Relaxed surfaces of NpPd3 (Pm-3m)

Miller indices refer to the conventional cell with roughly a = 4.1 Å. A slab's termination, or an adsorbate's site, needn't be the most stable one. Unless it was free, the lattice is the bulk crystal's, which may come from another functional.

A (111) slab (6 Np and 18 Pd atoms), relaxed in r2SCAN:
24
Lattice="5.835 0 0 -2.9175 5.0533 0 0 0 27.2107" pbc="T T F"
Np 0 0 7.474
Pd 2.918 0.003 7.719
Pd 1.461 2.525 7.719
Pd 4.374 2.525 7.719
Pd 1.436 0.829 10.009
Pd 4.399 0.829 10.009
Np 0 3.369 9.986
Pd 2.918 3.395 10.009
Pd 0 1.689 12.403
Np 2.918 1.684 12.4
Pd -1.454 4.209 12.403
Pd 1.454 4.209 12.403
Np 0 0 14.811
Pd -1.454 2.529 14.808
Pd 1.454 2.529 14.808
Pd 0 5.048 14.808
Pd 1.482 0.855 17.201
Pd 4.353 0.855 17.201
Pd 2.918 3.342 17.201
Np 0 3.369 17.224
Pd 0 1.682 19.491
Pd -1.461 4.213 19.491
Pd 1.461 4.213 19.491
Np 2.918 1.684 19.737

A (100) slab (6 Np and 18 Pd atoms), relaxed in r2SCAN with the first 8 atoms held:
24
Lattice="5.835 0 0 0 5.835 0 0 0 25.615" pbc="T T F"
Np 0 0 11.776
Pd 2.918 0 11.776
Pd 0 2.918 11.776
Np 2.918 2.918 11.776
Pd 1.459 1.459 13.839
Pd 4.376 1.459 13.839
Pd 1.459 4.376 13.839
Pd 4.376 4.376 13.839
Np 0 0 7.523
Np 2.918 2.918 7.523
Pd 2.918 0 7.831
Pd 0 2.918 7.831
Pd 1.459 1.459 9.713
Pd 4.376 1.459 9.713
Pd 1.459 4.376 9.713
Pd 4.376 4.376 9.713
Pd 2.918 0 15.871
Pd 0 2.918 15.871
Np 0 0 15.982
Np 2.918 2.918 15.982
Pd 1.459 1.459 17.862
Pd 4.376 1.459 17.862
Pd 1.459 4.376 17.862
Pd 4.376 4.376 17.862

A (110) slab (8 Np and 24 Pd atoms), relaxed in r2SCAN:
32
Lattice="5.835 0 0 0 8.252 0 0 0 26.97" pbc="T T F"
Pd 1.514 2.063 7.899
Pd 4.321 2.063 7.899
Np 0 4.15 9.011
Np 0 8.228 9.011
Pd 2.918 4.166 9.213
Pd 2.918 8.212 9.213
Pd 1.445 6.189 10.55
Pd 4.39 6.189 10.55
Pd 1.443 2.063 10.632
Pd 4.392 2.063 10.632
Pd 0 4.146 12.02
Np 2.918 4.135 12.016
Pd 0 8.232 12.02
Np 2.918 8.243 12.016
Pd 1.455 2.063 13.481
Pd 4.38 2.063 13.481
Pd 1.463 6.189 13.489
Pd 4.372 6.189 13.489
Np 0 0.009 14.954
Pd 2.918 0.02 14.951
Np 0 4.117 14.954
Pd 2.918 4.106 14.951
Pd 1.474 6.189 16.338
Pd 4.361 6.189 16.338
Pd 1.473 2.063 16.42
Pd 4.362 2.063 16.42
Pd 0 0.04 17.757
Pd 0 4.086 17.757
Np 2.918 0.024 17.959
Np 2.918 4.102 17.959
Pd 1.404 6.189 19.071
Pd 4.431 6.189 19.071
